Relaxed structures: I-42d AgAlSe2(101) on P-1 Nb2Se9(001)

4 cells of AgAlSe2(101) on 2 of Nb2Se9(001), with [010] along [110]; the film is strained by −2.7% and −4.8% in the plane and +4.0% along its normal. The learned potential PET-MAD placed the film on the substrate, for up to three pairs of terminations. DFT then relaxed up to 6 Å on each side of the interface, with the rest of the substrate held and the rest of the film rigid, and the same atoms of each slab alone.

The interface (32 Ag, 32 Al, 24 Nb and 172 Se atoms), relaxed in r2SCAN+rVV10:
260
Lattice="7.8754 8.3788 0 -8.5322 8.3788 0 0 0 64" pbc="T T F"
Se -1.572 2.851 7.643
Se -3.529 4.086 7.597
Se -1.9 11.23 7.643
Se -3.858 12.465 7.597
Se -4.358 8.835 9.521
Se 3.846 8.835 9.521
Nb -3.464 11.035 9.641
Nb 4.74 11.035 9.641
Se 1.272 1.839 9.677
Se 0.943 10.218 9.677
Se 2.613 3.654 10.357
Se 2.284 12.033 10.357
Se -0.947 2.112 10.918
Se -1.275 10.491 10.918
Se -6.58 7.335 11.848
Se 1.624 7.335 11.848
Nb -5.658 9.834 11.835
Nb 2.546 9.834 11.835
Se -3.374 11.29 12.19
Se 4.83 11.29 12.19
Se -4.59 7.69 12.989
Se 3.614 7.69 12.989
Se 0.768 2.373 13.12
Se 0.44 10.752 13.12
Se -1.105 7.564 13.767
Se 7.099 7.564 13.767
Nb -6.806 8.517 14.183
Nb 1.398 8.517 14.183
Se -5.723 10.863 14.308
Se 2.481 10.863 14.308
Se -2.277 8.783 15.411
Se 5.927 8.783 15.411
Se -3.104 5.219 15.633
Se 1.556 6.188 15.603
Se -3.433 13.598 15.633
Se 1.228 14.566 15.603
Se -1.069 4.107 15.722
Se -1.397 12.486 15.722
Nb -1.019 6.672 16.365
Nb -1.347 15.051 16.365
Se 0.462 0.718 16.489
Se -5.601 8.114 16.509
Se 2.603 8.114 16.509
Se 0.134 9.097 16.489
Se 2.404 3.19 17.905
Se -3.659 10.585 17.925
Se 4.545 10.585 17.925
Se 2.076 11.569 17.905
Nb -2.177 4.631 18.049
Nb -2.506 13.01 18.049
Se -2.127 7.197 18.692
Se 6.077 7.197 18.692
Se -4.752 5.116 18.811
Se 3.451 5.116 18.811
Se -0.092 6.084 18.781
Se -0.42 14.463 18.781
Se -0.919 2.521 19.003
Se -1.248 10.899 19.003
Se -5.923 8.704 20.169
Se 2.281 8.704 20.169
Nb -4.944 11.153 20.223
Nb 3.26 11.153 20.223
Se -2.113 3.762 20.643
Se -2.442 12.141 20.643
Se 1.398 3.684 21.366
Se -3.959 8.983 21.383
Se 4.245 8.983 21.383
Se 1.069 12.062 21.366
Se -0.12 0.526 22.106
Se -0.448 8.905 22.106
Nb -6.15 9.893 22.526
Nb 2.054 9.893 22.526
Se 3.361 3.963 22.58
Se 3.033 12.342 22.58
Se -1.314 1.768 23.745
Se -1.642 10.147 23.745
Se -6.013 7.551 23.938
Se 2.191 7.551 23.938
Se -2.469 6.583 23.967
Se 5.734 6.583 23.967
Se -0.434 5.47 24.057
Se -0.763 13.849 24.057
Nb -0.384 8.036 24.7
Nb -0.712 16.415 24.7
Se 1.097 2.082 24.824
Se -4.966 9.477 24.843
Se 3.238 9.477 24.843
Se 0.769 10.46 24.824
Se 3.039 4.553 26.24
Se 2.711 12.932 26.24
Se -2.695 3.57 26.26
Se -3.024 11.949 26.26
Nb -1.542 5.995 26.384
Nb -1.871 14.373 26.384
Se -1.492 8.56 27.027
Se 6.712 8.56 27.027
Se -4.117 6.48 27.145
Se 4.086 6.48 27.145
Se 0.543 7.448 27.116
Se 0.214 15.827 27.116
Se -0.284 3.884 27.338
Se -0.613 12.263 27.338
Se -5.47 10.214 28.424
Se 3.118 10.072 28.512
Nb -4.339 12.534 28.543
Nb -3.931 4.144 28.56
Se -1.453 5.163 28.965
Se -1.819 13.469 28.99
Se -3.436 10.245 29.548
Se 1.694 13.304 29.672
Se 1.978 4.977 29.785
Se 5.046 10.464 29.854
Se 0.577 9.639 30.384
Se 0.753 1.409 30.548
Se -4.229 5.339 30.878
Se 3.99 5.278 30.914
Nb 2.769 11.203 30.9
Nb -5.478 11.184 30.953
Se -1.484 10.313 31.647
Se -1.454 2.913 32.3
Se 3.074 8.97 32.319
Se -5.101 9.059 32.493
Nb 0.686 1.465 32.944
Nb 0.658 10.003 32.897
Se -3.788 10.922 32.998
Se 1.415 12.237 33.004
Se 4.288 10.927 33.233
Se 1.763 3.688 33.315
Se 6.731 8.008 33.778
Se -7.384 7.563 33.893
Se -1.08 10.211 34.862
Se 0.575 8.472 35.003
Se 3.222 6.711 35.724
Ag 2.851 3.871 35.817
Ag -6.524 9.463 35.769
Se -0.494 2.594 35.885
Se -3.914 8.94 35.966
Ag 4.899 10.468 35.954
Se 1.021 13.215 36.052
Ag 0.93 5.934 36.33
Ag -1.372 12.762 36.441
Ag 6.692 8.27 36.45
Ag 0.839 10.674 36.611
Ag -3.558 6.726 37.055
Se -3.475 12.204 37.643
Se -1.132 5.793 37.739
Se 3.091 10.042 37.676
Al 3.298 7.608 37.914
Se -7.324 7.981 37.878
Al -3.103 9.84 37.997
Al -0.512 3.484 38.083
Al 1.035 14.062 38.236
Se -0.786 9.491 38.598
Se 1.765 3.306 38.704
Se 5.545 7.403 38.686
Se -4.604 5.294 38.943
Al -0.367 7.303 39.458
Al -6.552 9.468 39.538
Al -2.648 13.561 39.466
Al 3.728 11.432 39.55
Se 1.963 7.117 39.846
Se -1.844 2.769 39.939
Se -4.253 9.184 39.964
Se -0.356 13.253 39.988
Ag -0.091 10.73 40.803
Ag 2.22 4.68 40.891
Ag 6.176 8.662 40.867
Ag -3.983 6.791 40.963
Se -1.432 6.694 41.518
Se -7.667 8.788 41.518
Se 2.505 10.883 41.518
Se -3.73 12.978 41.518
Ag -1.283 4.145 42.105
Ag 2.655 8.335 42.105
Ag -3.58 10.429 42.105
Ag 0.357 14.619 42.105
Se 1.119 3.889 43.125
Se -5.116 5.984 43.125
Se 5.056 8.079 43.125
Se -1.179 10.174 43.125
Al 1.389 1.581 43.53
Al 5.326 5.771 43.53
Al -0.909 7.866 43.53
Al 3.029 12.055 43.53
Se -2.618 3.331 44.222
Se 1.32 7.52 44.222
Se -4.915 9.615 44.222
Se -0.977 13.805 44.222
Al 1.697 5.301 44.948
Al -4.538 7.396 44.948
Al 5.635 9.49 44.948
Al -0.6 11.585 44.948
Se 0.063 0.909 45.381
Se 4 5.098 45.381
Se -2.235 7.193 45.381
Se 1.703 11.382 45.381
Ag -2.003 4.751 46.329
Ag 1.934 8.94 46.329
Ag -4.301 11.035 46.329
Ag -0.363 15.224 46.329
Se 0.546 4.75 46.966
Se -5.689 6.845 46.966
Se 4.484 8.94 46.966
Se -1.751 11.034 46.966
Ag 0.696 2.202 47.552
Ag 4.634 6.391 47.552
Ag -1.601 8.486 47.552
Ag 2.336 12.675 47.552
Se -3.137 4.041 48.572
Se 0.8 8.23 48.572
Se -5.435 10.325 48.572
Se -1.497 14.514 48.572
Al 1.07 5.922 48.977
Al -5.165 8.017 48.977
Al 5.008 10.112 48.977
Al -1.227 12.206 48.977
Se -0.639 1.388 49.67
Se 3.299 5.577 49.67
Se -2.936 7.672 49.67
Se 1.002 11.861 49.67
Al -2.559 5.452 50.396
Al 1.378 9.642 50.396
Al -4.856 11.736 50.396
Al -0.919 15.926 50.396
Se -0.256 5.249 50.829
Se -6.491 7.344 50.829
Se 3.682 9.439 50.829
Se -2.553 11.534 50.829
Ag 0.059 2.796 51.785
Ag 3.996 6.986 51.785
Ag -2.239 9.08 51.785
Ag 1.699 13.27 51.785
Se 2.601 2.792 52.435
Se -3.634 4.886 52.435
Se 6.539 6.981 52.435
Se 0.304 9.076 52.435
Ag 0.11 6.514 53.06
Ag -6.125 8.608 53.06
Ag 4.048 10.703 53.06
Ag -2.187 12.798 53.06
Se -1.294 2.056 53.886
Se 2.643 6.245 53.886
Se -3.592 8.34 53.886
Se 0.346 12.529 53.886
Al 3.109 3.95 54.498
Al -3.126 6.044 54.498
Al 7.047 8.139 54.498
Al 0.812 10.234 54.498
Al -0.201 3.689 55.127
Al 3.737 7.878 55.127
Al -2.498 9.973 55.127
Al 1.44 14.162 55.127
Se -0.932 5.875 55.367
Se -7.167 7.97 55.367
Se 3.005 10.065 55.367
Se -3.23 12.159 55.367
Se 1.731 3.184 56.231
Se -4.504 5.279 56.231
Se 5.668 7.374 56.231
Se -0.566 9.469 56.231

The strained slab of I-42d AgAlSe2(101) alone (32 Ag, 32 Al and 64 Se atoms), relaxed in r2SCAN+rVV10:
128
Lattice="7.8754 8.3788 0 -8.5322 8.3788 0 0 0 33.6" pbc="T T F"
Se -0.732 2.853 6.559
Se 3.206 7.042 6.559
Se -3.028 9.139 6.558
Se 0.909 13.326 6.558
Ag 0.85 6.765 7.195
Ag -5.384 8.859 7.194
Ag 4.788 10.954 7.194
Ag -1.446 13.048 7.194
Ag 2.824 4.825 7.809
Ag -3.412 6.921 7.809
Ag 6.761 9.015 7.81
Ag 0.526 11.109 7.81
Se -1.051 6.006 8.578
Se -7.284 8.101 8.578
Se 2.888 10.195 8.578
Se -3.347 12.289 8.579
Al -0.605 3.64 8.783
Al 3.332 7.829 8.783
Al -2.902 9.924 8.782
Al 1.035 14.114 8.782
Se 1.623 3.358 9.591
Se -4.612 5.454 9.591
Se 5.561 7.549 9.592
Se -0.674 9.643 9.592
Al -0.249 7.413 10.327
Al -6.483 9.508 10.327
Al 3.689 11.603 10.327
Al -2.546 13.698 10.327
Se -1.878 3.005 10.727
Se 2.06 7.194 10.727
Se -4.174 9.288 10.727
Se -0.237 13.478 10.727
Ag 2.264 4.75 11.703
Ag -3.971 6.844 11.703
Ag 6.201 8.94 11.703
Ag -0.034 11.035 11.703
Se -1.395 6.833 12.328
Se -7.63 8.928 12.328
Se 2.542 11.023 12.328
Se -3.692 13.117 12.328
Ag -1.246 4.285 12.915
Ag 2.692 8.474 12.915
Ag -3.543 10.569 12.915
Ag 0.395 14.758 12.915
Se 1.156 4.029 13.935
Se -5.079 6.124 13.935
Se 5.094 8.218 13.935
Se -1.141 10.313 13.935
Al 1.426 1.721 14.34
Al 5.363 5.91 14.34
Al -0.871 8.005 14.34
Al 3.066 12.195 14.34
Se -2.58 3.471 15.033
Se 1.357 7.66 15.033
Se -4.878 9.755 15.033
Se -0.94 13.944 15.033
Al 1.734 5.44 15.759
Al -4.501 7.535 15.759
Al 5.672 9.63 15.759
Al -0.563 11.725 15.759
Se 0.1 1.048 16.192
Se 4.037 5.238 16.192
Se -2.197 7.332 16.192
Se 1.74 11.522 16.192
Ag -1.966 4.89 17.139
Ag 1.972 9.08 17.139
Ag -4.263 11.174 17.139
Ag -0.326 15.364 17.139
Se 0.584 4.89 17.776
Se -5.651 6.985 17.776
Se 4.521 9.079 17.776
Se -1.714 11.174 17.776
Ag 0.733 2.341 18.363
Ag 4.671 6.531 18.363
Ag -1.564 8.626 18.363
Ag 2.374 12.815 18.363
Se -3.1 4.18 19.383
Se 0.838 8.37 19.383
Se -5.397 10.464 19.383
Se -1.46 14.654 19.383
Al 1.107 6.062 19.788
Al -5.127 8.157 19.788
Al 5.045 10.251 19.788
Al -1.19 12.346 19.788
Se -0.602 1.527 20.48
Se 3.336 5.717 20.48
Se -2.899 7.811 20.48
Se 1.039 12.001 20.48
Al -2.522 5.592 21.206
Al 1.416 9.781 21.206
Al -4.819 11.876 21.206
Al -0.882 16.065 21.206
Se -0.219 5.389 21.639
Se -6.454 7.484 21.639
Se 3.719 9.578 21.639
Se -2.516 11.673 21.639
Ag 0.096 2.936 22.596
Ag 4.034 7.125 22.596
Ag -2.201 9.22 22.596
Ag 1.736 13.409 22.596
Se 2.638 2.931 23.245
Se -3.596 5.026 23.245
Se 6.576 7.121 23.245
Se 0.341 9.215 23.245
Ag 0.147 6.653 23.87
Ag -6.088 8.748 23.87
Ag 4.085 10.843 23.87
Ag -2.15 12.938 23.87
Se -1.257 2.196 24.696
Se 2.68 6.385 24.696
Se -3.555 8.48 24.696
Se 0.383 12.669 24.696
Al 3.146 4.089 25.308
Al -3.088 6.184 25.308
Al 7.084 8.279 25.308
Al 0.849 10.373 25.308
Al -0.163 3.828 25.937
Al 3.774 8.018 25.937
Al -2.461 10.113 25.937
Al 1.477 14.302 25.937
Se -0.895 6.015 26.177
Se -7.13 8.11 26.177
Se 3.042 10.204 26.177
Se -3.193 12.299 26.177
Se 1.768 3.324 27.041
Se -4.467 5.419 27.041
Se 5.706 7.513 27.041
Se -0.529 9.608 27.041
